Relaxed point defects in PtSi2 (Pnnm)

Each is one defect in a periodic cell, named by the atoms that it adds and removes. Nearby atoms may have rearranged, and its site needn't be the most stable one. Unless it was free, the lattice is the bulk crystal's, which may come from another functional.

Au in place of one Pt atom (AuPt15Si32), relaxed in r2SCAN:
48
Lattice="-5.6209 -6.0501 5.6412 5.6209 -6.0501 5.6412 5.6209 6.0501 5.6412" pbc="T T T"
Si -0.908 -2.275 2.819
Pt 0.005 0.003 2.845
Pt -2.799 -3.013 4.23
Pt 2.811 -3.019 4.232
Si 1.896 -0.737 4.234
Si 3.733 0.739 4.226
Pt 2.809 3.019 4.231
Au -5.615 -6.047 5.643
Pt 0.005 -6.046 5.643
Si 0.919 -3.76 5.643
Si -0.909 -2.276 5.643
Si 4.689 -2.271 5.643
Pt 0.005 0.004 5.643
Si 4.697 3.702 5.643
Si 1.891 -6.804 7.049
Si -1.881 -5.29 7.049
Si -3.686 -6.793 7.092
Si 3.696 -5.301 7.091
Pt -2.799 -3.013 7.056
Pt 2.811 -3.019 7.054
Si 1.896 -0.737 7.053
Si 3.733 0.739 7.059
Pt 2.809 3.019 7.055
Pt 0.005 0.003 8.442
Si -0.908 -8.332 8.464
Pt 0.005 -6.048 8.459
Si 0.919 -3.764 8.464
Si 6.539 -3.77 8.459
Si -0.908 -2.275 8.468
Si 4.713 -2.282 8.464
Pt 5.626 0.003 8.468
Si 6.54 2.286 8.464
Si 1.935 -0.743 9.834
Si 9.317 0.749 9.836
Si 1.898 -6.784 9.867
Si 3.735 -5.307 9.875
Pt 2.821 -3.025 9.873
Si 7.512 -0.754 9.877
Si 3.74 0.76 9.877
Si 0.935 -9.746 11.284
Pt 0.005 -6.047 11.284
Si 0.942 -3.773 11.285
Si 6.539 -3.767 11.285
Si 4.711 -2.282 11.284
Si 1.898 -6.784 12.701
Si 3.735 -5.307 12.694
Pt 2.821 -3.025 12.696
Si 6.539 -3.77 14.11

Au in place of one Si atom (AuPt16Si31), relaxed in r2SCAN:
48
Lattice="-5.6209 -6.0501 5.6412 5.6209 -6.0501 5.6412 5.6209 6.0501 5.6412" pbc="T T T"
Si -0.866 -2.283 2.74
Pt 0.021 -0.011 2.76
Pt -2.635 -2.944 4.146
Pt 2.773 -3.046 4.219
Si 1.874 -0.756 4.216
Si 3.703 0.723 4.204
Pt 0 -6.049 5.641
Si 0.916 -3.781 5.641
Si -0.886 -2.275 5.641
Si 4.544 -2.164 5.641
Pt 0.011 0.004 5.641
Pt 5.602 0.032 5.641
Si 4.646 3.69 5.641
Pt 5.489 5.908 5.641
Si -3.7 -6.77 7.022
Si -1.865 -5.26 7.048
Si 1.859 -6.835 7.07
Si 3.682 -5.351 7.076
Pt 2.773 -3.046 7.063
Pt -2.635 -2.944 7.137
Si 1.874 -0.756 7.067
Si 3.703 0.723 7.078
Si 6.531 -3.774 8.321
Pt 5.631 -0.015 8.436
Si 6.553 2.25 8.414
Si -0.913 -8.335 8.462
Pt 0.01 -6.065 8.488
Si 0.932 -3.8 8.51
Si -0.866 -2.283 8.543
Si 4.708 -2.285 8.461
Pt 0.021 -0.011 8.523
Si 9.303 0.699 9.847
Si 1.93 -6.768 9.879
Si 3.765 -5.293 9.865
Pt 8.373 -3.065 9.882
Pt 2.842 -3.013 9.874
Si 7.48 -0.785 9.854
Si 1.921 -0.719 9.901
Si 3.755 0.79 9.876
Au 0.808 -9.673 11.282
Si 0.938 -3.75 11.282
Si 6.521 -3.779 11.282
Si 4.714 -2.271 11.282
Si 1.93 -6.768 12.685
Si 3.765 -5.293 12.7
Pt 8.373 -3.065 12.683
Pt 2.842 -3.013 12.691
Si 6.531 -3.774 14.244
